Relaxed point defects in BeS (F-43m)

Each is one defect in a periodic cell, named by the atoms that it adds and removes. Nearby atoms may have rearranged, and its site needn't be the most stable one. Unless it was free, the lattice is the bulk crystal's, which may come from another functional.

Sn in place of one Be atom (Be26S27Sn, charge +2), loosely relaxed in r2SCAN:
54
Lattice="-7.3036 0 7.3036 0 7.3036 7.3036 -7.3036 7.3036 0" pbc="T T T"
Be -2.508 2.513 0.072
Be -4.794 4.792 0.072
Be -2.493 0.063 2.505
Be -4.862 2.439 2.46
Be -0.064 2.498 2.504
Be -7.238 4.808 2.504
Be -2.441 4.866 2.46
Be -4.809 7.244 2.504
S -3.651 3.653 3.66
S -6.082 6.084 3.663
S -8.524 8.525 3.663
Be -4.794 0.045 4.803
Be -7.256 2.513 4.803
Be -0.046 4.793 4.804
Be -2.508 7.261 4.803
Be -2.443 2.441 4.88
Be -9.72 4.889 4.878
Be -4.86 4.864 4.88
Be -7.303 7.305 4.892
Be -4.886 9.72 4.878
S -6.091 3.658 6.087
S -8.521 6.089 6.083
S -3.651 6.093 6.088
S -10.955 8.516 6.088
S -6.085 8.52 6.083
S -8.515 10.951 6.087
Be -4.811 2.498 7.263
Be -2.492 4.808 7.262
Be -7.306 4.888 7.31
Be -9.723 7.302 7.31
Be -4.883 7.308 7.31
Be -7.299 9.721 7.31
S -8.526 3.666 8.523
S -10.947 6.083 8.522
S -6.089 6.092 8.513
S -8.517 8.518 8.513
S -3.659 8.526 8.523
S -6.08 10.943 8.523
S -10.955 10.956 8.516
S -13.267 8.652 8.665
S -8.644 13.259 8.666
Be -4.879 4.882 9.717
Be -7.303 7.305 9.727
Be -9.727 9.727 9.718
S -10.96 8.531 10.939
S -13.378 10.951 10.939
S -8.532 10.963 10.939
S -10.949 13.381 10.939
S -8.516 6.092 10.954
S -6.09 8.517 10.955
S -8.692 8.701 13.238
S -13.217 13.212 13.238
S -10.955 10.956 13.364
Sn -7.302 7.304 14.558

Sn in place of one Be atom (Be26S27Sn), loosely relaxed in r2SCAN:
54
Lattice="-7.3036 0 7.3036 0 7.3036 7.3036 -7.3036 7.3036 0" pbc="T T T"
Be -4.9 4.917 0.028
Sn -0.392 0.411 0.402
S -3.614 3.63 3.622
S -6.063 6.082 3.615
S -8.474 8.489 3.615
Be -7.255 2.489 4.793
Be -4.841 4.854 4.842
Be -9.694 9.709 4.841
Be -9.739 4.89 4.894
Be -12.201 7.321 4.924
Be -7.275 7.292 4.864
Be -4.87 9.757 4.891
Be -7.306 12.216 4.923
S -6.046 3.644 6.071
S -8.492 6.088 6.082
S -3.632 6.062 6.066
S -10.911 8.519 6.068
S -6.07 8.51 6.081
S -8.504 10.926 6.067
Be -7.269 4.869 7.294
Be -9.708 7.306 7.31
Be -4.852 7.286 7.293
Be -7.288 9.725 7.308
Be -12.046 9.797 7.279
Be -9.782 12.063 7.274
S -8.474 3.634 8.487
S -10.917 6.082 8.518
S -6.064 6.082 8.514
S -8.504 8.524 8.528
S -3.617 8.491 8.488
S -10.932 10.95 8.54
S -6.065 10.935 8.518
S -12.99 8.773 8.728
S -8.757 13.009 8.721
Be -9.697 4.846 9.717
Be -7.284 7.301 9.736
Be -4.831 9.714 9.718
Be -12.073 7.29 9.783
Be -9.717 9.739 9.764
Be -14.531 9.785 9.78
Be -7.271 12.095 9.782
Be -12.162 12.179 9.764
Be -9.772 14.547 9.784
S -8.505 6.076 10.934
S -6.061 8.522 10.936
S -10.957 8.524 10.971
S -13.387 11.018 11.014
S -8.503 10.981 10.976
S -11.002 13.403 11.016
Be -9.778 7.27 12.091
S -8.747 8.756 13.012
S -11.004 11.022 13.401
S -13.439 13.451 13.457
Be -9.769 9.786 14.56

Sn in place of one Be atom (Be26S27Sn, charge -2), relaxed in r2SCAN:
54
Lattice="-7.3036 0 7.3036 0 7.3036 7.3036 -7.3036 7.3036 0" pbc="T T T"
Sn -7.271 7.333 0.789
S -3.644 3.66 3.618
S -6.09 6.111 3.667
S -8.505 8.509 3.665
Be -4.878 4.893 4.861
Be -7.297 7.311 4.903
Be -9.714 9.731 4.86
S -6.075 3.664 6.049
S -3.652 6.093 6.05
S -10.939 8.531 6.049
S -8.517 6.089 6.089
S -6.076 8.533 6.09
S -8.517 10.96 6.051
Be -4.75 2.549 7.223
Be -2.519 4.791 7.229
Be -7.29 4.869 7.301
Be -9.735 7.317 7.303
Be -4.856 7.305 7.301
Be -7.302 9.754 7.3
S -8.504 3.653 8.491
S -10.951 6.102 8.494
S -6.071 6.086 8.516
S -8.521 8.538 8.516
S -3.638 8.517 8.499
S -10.937 10.975 8.509
S -6.093 10.974 8.497
S -12.889 9.012 8.766
S -8.964 12.959 8.752
Be -7.301 2.404 9.673
Be -9.718 4.882 9.689
Be -12.18 7.317 9.687
Be -7.298 7.31 9.738
Be -2.436 7.293 9.72
Be -4.871 9.744 9.692
Be -7.305 12.195 9.708
Be -9.737 9.754 9.781
Be -12.164 12.166 9.781
S -8.521 6.083 10.919
S -6.071 8.539 10.917
S -10.923 8.508 10.993
S -8.497 10.948 10.995
S -13.407 10.974 10.992
S -10.978 13.41 10.995
Be -7.278 4.897 12.151
Be -9.706 7.327 12.152
Be -4.889 7.298 12.153
Be -7.314 9.722 12.152
Be -12.151 9.76 12.18
Be -9.747 12.165 12.186
S -8.536 8.548 13.268
S -13.36 13.377 13.267
S -10.95 10.962 13.412
Be -9.674 9.691 14.585
Be -12.221 12.238 14.587

Sn in place of one Be atom (Be26S27Sn, charge -1, atomic moments summing to 0.4 μB), relaxed in r2SCAN:
54
Lattice="-7.3036 0 7.3036 0 7.3036 7.3036 -7.3036 7.3036 0" pbc="T T T"
Sn -7.487 7.501 0.607
S -3.641 3.658 3.617
S -6.096 6.117 3.606
S -8.501 8.516 3.642
Be -7.28 2.446 4.838
Be -4.874 4.891 4.834
Be -9.745 4.874 4.897
Be -7.297 7.315 4.874
Be -9.715 9.733 4.853
S -6.063 3.668 6.058
S -8.507 6.098 6.085
S -3.653 6.082 6.056
S -10.933 8.534 6.057
S -6.079 8.527 6.084
S -8.517 10.954 6.057
Be -9.708 2.423 7.297
Be -4.758 2.524 7.256
Be -2.511 4.776 7.256
Be -12.204 4.92 7.288
Be -7.284 4.879 7.301
Be -9.729 7.322 7.303
Be -4.862 7.302 7.301
Be -7.304 9.75 7.301
S -8.492 3.662 8.501
S -10.953 6.109 8.504
S -6.069 6.088 8.52
S -8.513 8.534 8.52
S -3.647 8.511 8.502
S -10.94 10.956 8.525
S -6.092 10.974 8.503
S -12.944 8.92 8.764
S -8.913 12.959 8.77
Be -9.722 4.88 9.705
Be -7.293 7.311 9.741
Be -4.866 9.742 9.705
Be -12.102 7.344 9.763
Be -9.726 9.748 9.769
Be -14.565 9.78 9.751
Be -7.325 12.127 9.76
Be -12.16 12.174 9.774
Be -9.77 14.579 9.757
S -8.516 6.084 10.929
S -6.068 8.535 10.929
S -10.922 8.525 11.001
S -8.503 10.946 11.005
S -13.392 10.996 11.007
S -10.985 13.407 11.007
Be -9.731 7.298 12.14
Be -7.285 4.904 12.18
Be -4.886 7.304 12.18
Be -12.159 9.763 12.199
S -8.61 8.626 13.192
S -13.363 13.384 13.312
S -10.96 10.977 13.42

Sn in place of one Be atom (Be26S27Sn, charge +1, atomic moments summing to 0.7 μB), loosely relaxed in r2SCAN:
54
Lattice="-7.3036 0 7.3036 0 7.3036 7.3036 -7.3036 7.3036 0" pbc="T T T"
Be -2.48 2.494 0.032
Be -4.816 4.828 0.036
Sn -7.313 7.324 0.04
Be -4.859 2.442 2.437
Be -2.486 0.021 2.49
Be -0.012 2.499 2.49
Be -7.276 4.818 2.489
Be -4.804 7.294 2.492
S -3.645 3.658 3.641
S -6.082 6.097 3.636
S -8.511 8.522 3.635
Be -4.812 0.033 4.819
Be -7.269 2.498 4.815
Be -0.024 4.824 4.82
Be -2.485 7.284 4.814
Be -2.43 2.44 4.861
Be -9.724 4.886 4.882
Be -4.861 4.875 4.862
Be -7.297 7.31 4.874
Be -4.873 9.738 4.882
S -6.077 3.662 6.079
S -8.512 6.096 6.081
S -3.647 6.091 6.078
S -10.947 8.53 6.079
S -6.083 8.525 6.08
S -8.518 10.957 6.079
Be -4.796 2.508 7.286
Be -2.493 4.808 7.284
Be -7.295 4.885 7.304
Be -9.724 7.313 7.304
Be -4.871 7.308 7.303
Be -7.3 9.735 7.304
S -8.51 3.659 8.512
S -10.948 6.098 8.514
S -6.081 6.094 8.513
S -8.515 8.528 8.514
S -3.645 8.522 8.512
S -10.949 10.964 8.527
S -6.084 10.959 8.514
S -13.157 8.753 8.718
S -8.736 13.168 8.715
Be -9.735 4.873 9.74
Be -4.872 4.884 9.735
Be -7.298 7.311 9.73
Be -9.724 9.739 9.735
S -8.515 6.094 10.945
S -6.08 8.528 10.945
S -10.947 8.534 10.955
S -13.382 10.968 10.957
S -8.518 10.962 10.955
S -10.955 13.393 10.957
S -8.71 8.725 13.18
S -13.204 13.213 13.199
S -10.953 10.966 13.385
